Relaxed surfaces of KBi4Ti12Sb8Sn2 (P6/mmm)

Miller indices refer to the conventional cell with roughly a = 5.7 Å, c = 22.8 Å. A slab's termination, or an adsorbate's site, needn't be the most stable one. Unless it was free, the lattice is the bulk crystal's, which may come from another functional.

A (11-23) slab (16 Bi, 4 K, 32 Sb, 8 Sn and 48 Ti atoms), relaxed in r2SCAN+rVV10 with the first 39 atoms held:
108
Lattice="9.9378 0 0 4.9689 24.3959 0 0 0 26.3149" pbc="T T F"
Ti 4.969 6.529 11.28
Sn 9.938 6.521 11.278
Ti 2.484 11.289 11.542
Ti 7.453 11.289 11.542
Bi 6.625 23.355 11.492
Bi 13.25 23.355 11.492
Sb 4.969 16.045 11.802
Ti 9.938 16.056 11.807
Sb 3.313 8.656 12.082
Sb 6.625 8.656 12.082
Sb 4.969 1.267 12.363
Ti 9.938 1.256 12.358
Ti 2.484 6.022 12.623
Ti 7.453 6.022 12.623
Bi 8.282 18.353 12.673
Bi 11.594 18.353 12.673
Ti 4.969 10.783 12.885
Sn 9.938 10.79 12.887
Ti 7.453 15.55 13.149
Ti 12.422 15.55 13.149
Sb 1.656 3.398 13.166
Sb 8.282 3.398 13.166
K 4.969 20.348 13.425
Ti 2.484 0.75 13.701
Ti 7.453 0.75 13.701
Sb 3.313 12.901 13.683
Sb 6.625 12.901 13.683
Sn 4.969 5.509 13.962
Ti 9.938 5.516 13.965
Ti 2.484 10.277 14.227
Ti 7.453 10.277 14.227
Bi 8.282 22.342 14.177
Bi 11.594 22.342 14.177
Ti 4.969 15.044 14.491
Sb 9.938 15.033 14.487
Sb 1.656 7.644 14.767
Sb 8.282 7.644 14.767
Ti 4.969 0.244 15.043
Sb 9.938 0.255 15.047
Sb 13.018 15.251 7.848
Bi 6.927 1.347 8.044
Bi 3.033 1.306 8.057
Sb 9.979 6.014 8.237
Ti 12.314 17.771 8.157
Sb 6.135 14.768 8.322
K 4.967 23.508 8.252
Ti 1.642 3.728 8.436
Ti 8.333 3.769 8.446
Sn 5.014 7.538 8.667
Sb 2.148 10.082 8.831
Ti 2.873 12.661 8.9
Ti 7.286 12.389 8.954
Sb 8.202 9.875 9.057
Ti 4.97 17.03 9.179
Sb 9.925 17.198 9.267
Ti 4.972 2.524 9.7
Ti 2.375 7.208 9.698
Ti 7.635 7.167 9.745
Bi 6.818 19.178 9.725
K 9.925 22.937 9.847
Sb 9.94 2.314 9.911
Bi 13.589 19.526 9.912
Ti 10.079 11.766 10.078
Sn 4.998 11.764 10.308
Sb 3.229 4.596 10.354
Sb 6.709 4.596 10.357
Ti 7.408 16.447 10.371
Ti 12.446 16.618 10.456
Ti 10.361 9.135 10.712
Sb 8.359 13.883 10.945
Sb 11.623 13.955 10.938
Ti 2.494 1.824 11.011
Ti 7.445 1.819 11.009
Bi 6.656 17.316 15.344
Ti 2.449 4.97 15.379
Ti 7.349 5.058 15.383
Bi 13.142 17.295 15.427
Ti 9.957 9.78 15.568
Sn 4.96 9.949 15.643
Ti 12.387 14.375 15.838
Ti 7.477 14.493 15.819
Sb 6.57 2.405 15.931
Sb 3.225 2.321 16.044
Ti 4.517 7.233 16.113
K 9.915 19.218 16.286
Ti 7.426 24.14 16.357
Sn 9.838 4.667 16.526
Ti 12.545 24.273 16.462
Ti 4.83 4.536 16.726
Sb 8.145 11.627 16.71
Sb 11.78 11.678 16.754
Ti 7.3 8.966 16.937
Ti 2.439 9.049 17.002
Ti 9.957 13.848 17.016
Bi 6.535 21.424 16.985
Bi 13.323 21.493 17.039
Sb 4.989 14.135 17.112
Sb 10.017 22.83 17.084
Ti 5.024 23.742 17.57
Ti 7.658 3.871 17.905
Sb 6.616 6.392 17.876
Ti 1.857 3.639 17.961
Sb 2.817 6.183 18.023
Sn 9.82 8.553 18.082
Bi 11.643 15.97 18.085
Bi 8.54 16.182 18.15
Ti 7.358 13.656 18.266
Sb 9.501 1.855 18.464
